Relaxed crystal structures

Al4CO4 (I-4), relaxed in r2SCAN:
{"group": "I-4", "cell": {"a": 6.844, "c": 4.477}, "sites": [["Al", "8g", 0.3945, 0.1945, 0.0046], ["C", "2c", 0, 0.5, 0.25], ["O", "8g", 0.2238, 0.1132, 0.2965]]}

Al4CO4 (P21), relaxed in r2SCAN:
{"group": "P2_1", "cell": {"a": 5.409, "b": 5.083, "c": 8.192, "beta": 108.78}, "sites": [["Al", "2a", 0.5285, -0.0041, 0.399], ["Al", "2a", 0.1308, -0.0213, 0.596], ["Al", "2a", 0.3423, 0.0135, 0.0018], ["Al", "2a", 0.924, 0, 0.2068], ["C", "2a", 0.8507, 0.8549, 0.3975], ["O", "2a", 0.428, 0.845, 0.5632], ["O", "2a", 0.1453, 0.8499, 0.8157], ["O", "2a", 0.6548, 0.8638, 0.0268], ["O", "2a", 0.2486, 0.9662, 0.1893]]}

Al4CO4 (P21), relaxed in r2SCANh:
{"group": "P2_1", "cell": {"a": 5.401, "b": 5.076, "c": 8.181, "beta": 108.76}, "sites": [["Al", "2a", 0.5286, -0.0041, 0.399], ["Al", "2a", 0.1309, -0.0215, 0.5959], ["Al", "2a", 0.3424, 0.0129, 0.0018], ["Al", "2a", 0.924, -0.0004, 0.2067], ["C", "2a", 0.8508, 0.8547, 0.3975], ["O", "2a", 0.4279, 0.8447, 0.5629], ["O", "2a", 0.1463, 0.8491, 0.8158], ["O", "2a", 0.6548, 0.863, 0.0271], ["O", "2a", 0.2487, 0.9664, 0.1892]]}

Al4CO4 (Cc), relaxed in r2SCAN:
{"group": "Cc", "cell": {"a": 10.391, "b": 5.428, "c": 8.084, "beta": 111.19}, "sites": [["Al", "4a", 0.1, 0.3348, 0.2], ["Al", "4a", 0.2046, 0.817, 0.4108], ["Al", "4a", 0.2936, 0.3242, 0.5972], ["Al", "4a", 0.3931, 0.8414, 0.7985], ["C", "4a", 0.2389, 0.1512, 0.3762], ["O", "4a", 0.055, 0.2575, 0.9663], ["O", "4a", 0.1747, 0.6412, 0.2135], ["O", "4a", 0.9383, 0.6393, 0.7329], ["O", "4a", 0.8369, 0.1516, 0.5963]]}

Al5CO4N (P3), relaxed in r2SCAN:
{"group": "P3", "cell": {"a": 5.403, "c": 5.079}, "sites": [["Al", "1b", "1/3", "2/3", -0.0108], ["Al", "1c", "2/3", "1/3", 0], ["Al", "3d", 0.3386, -0.0006, 0.4978], ["O", "3d", 0.4139, 0.0058, 0.8504], ["O", "1a", 0, 0, 0.4781], ["C", "1b", "1/3", "2/3", 0.3618], ["N", "1c", "2/3", "1/3", 0.3666]]}

Al5O3N3 (P31m), relaxed in r2SCAN:
{"group": "P31m", "cell": {"a": 5.408, "c": 4.971}, "sites": [["Al", "2b", "1/3", "2/3", 0], ["Al", "3c", 0.3324, 0, 0.498], ["O", "3c", 0.43, 0, 0.853], ["N", "1a", 0, 0, 0.456], ["N", "2b", "1/3", "2/3", 0.3695]]}

Al4O3N2 (Cc), relaxed in r2SCAN:
{"group": "Cc", "cell": {"a": 9.912, "b": 5.406, "c": 8.066, "beta": 108.64}, "sites": [["Al", "4a", 0.1, 0.3458, 0.2], ["Al", "4a", 0.1794, 0.8311, 0.4207], ["Al", "4a", 0.2812, 0.324, 0.607], ["Al", "4a", 0.3748, 0.8379, 0.8028], ["N", "4a", 0.2187, 0.1579, 0.3912], ["O", "4a", 0.0199, 0.2251, 0.9774], ["O", "4a", 0.1465, 0.6743, 0.2188], ["O", "4a", 0.9254, 0.6358, 0.7414], ["N", "4a", 0.7923, 0.159, 0.6076]]}

Al8CO4N4 (P3), relaxed in r2SCAN:
{"group": "P3", "cell": {"a": 5.365, "c": 7.585}, "sites": [["Al", "1b", "1/3", "2/3", -0.0011], ["Al", "1c", "2/3", "1/3", 0], ["Al", "3d", 0.3315, -0.0002, 0.3321], ["Al", "3d", 0.6636, -0.0007, 0.6631], ["O", "3d", 0.6069, 0.0021, 0.9002], ["O", "1a", 0, 0, 0.283], ["C", "1b", "1/3", "2/3", 0.2458], ["N", "1c", "2/3", "1/3", 0.2455], ["N", "3d", 0.3315, 0.0027, 0.5872]]}

Al8CO4N4 (P1), relaxed in r2SCAN:
{"group": "P1", "cell": {"a": 5.386, "b": 5.384, "c": 7.736, "alpha": 83.2, "beta": 103.34, "gamma": 120.02}, "sites": [["Al", "1a", 0.333, 0.667, 0], ["Al", "1a", 0.6636, 0.3341, 0], ["Al", "1a", 0.4459, 0.0004, 0.3343], ["Al", "1a", 0.1082, 0.3316, 0.3336], ["Al", "1a", 0.778, 0.6671, 0.3345], ["Al", "1a", 0.2212, -0.0008, 0.6619], ["Al", "1a", 0.5473, 0.6619, 0.6566], ["Al", "1a", 0.8862, 0.3334, 0.667], ["O", "1a", 0.3608, 0.0025, 0.9024], ["O", "1a", 0.9643, 0.392, 0.9054], ["O", "1a", 0.5706, 0.6039, 0.8991], ["O", "1a", 0.0977, -0.0001, 0.2909], ["C", "1a", 0.4161, 0.6661, 0.25], ["N", "1a", 0.7481, 0.3342, 0.2472], ["N", "1a", 0.5337, 0.003, 0.59], ["N", "1a", 0.1858, 0.3266, 0.5895], ["N", "1a", 0.864, 0.6659, 0.5902]]}

Al8CO4N4 (P3), relaxed in r2SCAN:
{"group": "P3", "cell": {"a": 5.403, "c": 15.043}, "sites": [["Al", "1b", "1/3", "2/3", -0.0024], ["Al", "1c", "2/3", "1/3", 0], ["C", "1b", "1/3", "2/3", 0.1224], ["N", "1c", "2/3", "1/3", 0.124], ["O", "1a", 0, 0, 0.1624], ["Al", "3d", 0.3385, -0.0016, 0.1691], ["O", "3d", 0.4154, 0.0018, 0.2876], ["Al", "1b", "1/3", "2/3", 0.3356], ["Al", "1c", "2/3", "1/3", 0.3388], ["N", "1b", "1/3", "2/3", 0.46], ["C", "1c", "2/3", "1/3", 0.4639], ["O", "1a", 0, 0, 0.4804], ["Al", "3d", 0.3311, -0.0021, 0.5038], ["N", "3d", 0.3283, -0.0059, 0.6317], ["Al", "1a", 0, 0, 0.6698], ["Al", "1b", "1/3", "2/3", 0.6692], ["Al", "1c", "2/3", "1/3", 0.6635], ["N", "1a", 0, 0, 0.8008], ["N", "1b", "1/3", "2/3", 0.7949], ["N", "1c", "2/3", "1/3", 0.7911], ["Al", "3d", 0.3403, 0.0025, 0.8308], ["O", "3d", 0.4086, 0.0037, 0.9498]]}

Al8CO4N4 (P63mc), relaxed in r2SCAN:
{"group": "P6_3mc", "cell": {"a": 3.116, "c": 41.2}, "sites": [["Al", "2a", 0, 0, 0], ["O", "2b", "1/3", "2/3", 0.0243], ["Al", "2b", "1/3", "2/3", 0.0685], ["N", "2b", "1/3", "2/3", 0.5816], ["Al", "2b", "1/3", "2/3", 0.6282], ["N", "2b", "1/3", "2/3", 0.1416], ["Al", "2b", "1/3", "2/3", 0.1882], ["N", "2b", "1/3", "2/3", 0.7017], ["Al", "2b", "1/3", "2/3", 0.7487], ["O", "2b", "1/3", "2/3", 0.2527], ["O", "2b", "1/3", "2/3", 0.7977], ["Al", "2b", "1/3", "2/3", 0.3167], ["C", "2b", "1/3", "2/3", 0.361], ["Al", "2b", "1/3", "2/3", 0.8746], ["N", "2b", "1/3", "2/3", 0.9237], ["Al", "2b", "1/3", "2/3", 0.432], ["O", "2b", "1/3", "2/3", 0.4798]]}
